Relaxed structures: Cs3Ag3P2

One point defect at a time was put into Cs3Ag3P2: P vacancy; H interstitial. The perfect cell has 32 atoms. Its lattice was held, and the atoms relaxed.

A neutral P vacancy in Cs3Ag3P2 (R-3m), 32-atom cell, relaxed in r2SCAN:
{"group": "R3m", "cell": {"a": 12.788, "c": 21.603}, "sites": [["Ag", "9b", 0.0718, 0.1436, 0.1552], ["Ag", "9b", 0.1645, 0.0823, 0.834], ["Ag", "18c", 0.0024, 0.2512, 0.5023], ["Cs", "3a", 0, 0, 0.4047], ["Cs", "3a", 0, 0, 0.5892], ["Cs", "3a", 0, 0, 0.9911], ["Cs", "9b", 0.1683, 0.3367, 0.7408], ["Cs", "9b", 0.1714, 0.3428, 0.9255], ["Cs", "9b", 0.1768, 0.3535, 0.338], ["P", "3a", 0, 0, 0.7576], ["P", "9b", 0.1678, 0.3355, 0.0966], ["P", "9b", 0.169, 0.338, 0.577]]}

A neutral P vacancy in Cs3Ag3P2 (R-3m), 32-atom cell, relaxed in PBEsol:
{"group": "R3m", "cell": {"a": 12.544, "c": 21.301}, "sites": [["Ag", "9b", 0.0728, 0.1456, 0.1561], ["Ag", "9b", 0.1641, 0.0821, 0.8342], ["Ag", "18c", 0.0027, 0.2513, 0.5021], ["Cs", "3a", 0, 0, 0.4031], ["Cs", "3a", 0, 0, 0.5888], ["Cs", "3a", 0, 0, 0.9922], ["Cs", "9b", 0.1682, 0.3364, 0.7408], ["Cs", "9b", 0.1719, 0.3437, 0.9256], ["Cs", "9b", 0.1776, 0.3553, 0.3381], ["P", "3a", 0, 0, 0.7561], ["P", "9b", 0.168, 0.3359, 0.0952], ["P", "9b", 0.1691, 0.3383, 0.5783]]}

A neutral H interstitial in Cs3Ag3P2 (R-3m), 32-atom cell, relaxed in r2SCAN:
33
Lattice="0 -7.3829 -7.2011 6.3938 -3.6914 7.2011 -6.3938 -3.6914 7.2011" pbc="T T T"
Ag 0 -8.885 -3.868
P 0 -7.029 -1.917
Cs -3.172 -9.228 -1.624
Cs 3.172 -9.228 -1.624
H 0 -8.447 -1.58
Cs 0 -3.56 -1.549
Cs 0 -7.316 1.661
P -3.159 -9.239 1.971
P 3.159 -9.239 1.971
P 0 -3.563 2.058
Ag -4.718 -10.159 3.573
Ag -1.584 -10.165 3.606
Ag 1.584 -10.165 3.606
Ag 4.718 -10.159 3.573
Ag -3.204 -7.394 3.594
Ag 3.204 -7.394 3.594
Ag -1.583 -4.562 3.62
Ag 1.583 -4.562 3.62
P 0 -11.099 5.218
P -3.191 -5.528 5.178
P 3.191 -5.528 5.178
Cs 0 -7.387 5.592
Cs 0 -14.675 7.104
Cs -3.148 -9.192 7.204
Cs 3.148 -9.192 7.204
Cs 0 -3.816 7.318
Cs -3.182 -5.549 8.737
Cs 3.182 -5.549 8.737
Cs 0 -11.067 8.799
P 0 -7.384 9.167
Ag -1.613 -8.293 10.767
Ag 1.613 -8.293 10.767
Ag 0 -5.555 10.799

A neutral H interstitial in Cs3Ag3P2 (R-3m), 32-atom cell, relaxed in PBEsol:
33
Lattice="0 -7.2426 -7.1004 6.2722 -3.6213 7.1004 -6.2722 -3.6213 7.1004" pbc="T T T"
Ag 0 -8.754 -3.772
P 0 -6.911 -1.883
Cs -3.121 -9.044 -1.596
Cs 3.121 -9.044 -1.596
H 0 -8.365 -1.609
Cs 0 -3.508 -1.535
Cs 0 -7.176 1.624
P -3.096 -9.052 1.918
P 3.096 -9.052 1.918
P 0 -3.507 1.997
Ag -4.629 -9.955 3.523
Ag 4.629 -9.955 3.523
Ag -3.143 -7.244 3.547
Ag 3.143 -7.244 3.547
Ag -1.552 -9.962 3.554
Ag 1.552 -9.962 3.554
Ag -1.558 -4.478 3.566
Ag 1.558 -4.478 3.566
P -3.135 -5.416 5.139
P 3.135 -5.416 5.139
P 0 -10.881 5.171
Cs 0 -7.237 5.515
Cs 0 -14.407 7.02
Cs -3.085 -9.015 7.106
Cs 3.085 -9.015 7.106
Cs 0 -3.736 7.216
Cs -3.122 -5.44 8.62
Cs 3.122 -5.44 8.62
Cs 0 -10.852 8.669
P 0 -7.239 9.012
Ag -1.578 -8.131 10.621
Ag 1.578 -8.131 10.621
Ag 0 -5.445 10.649
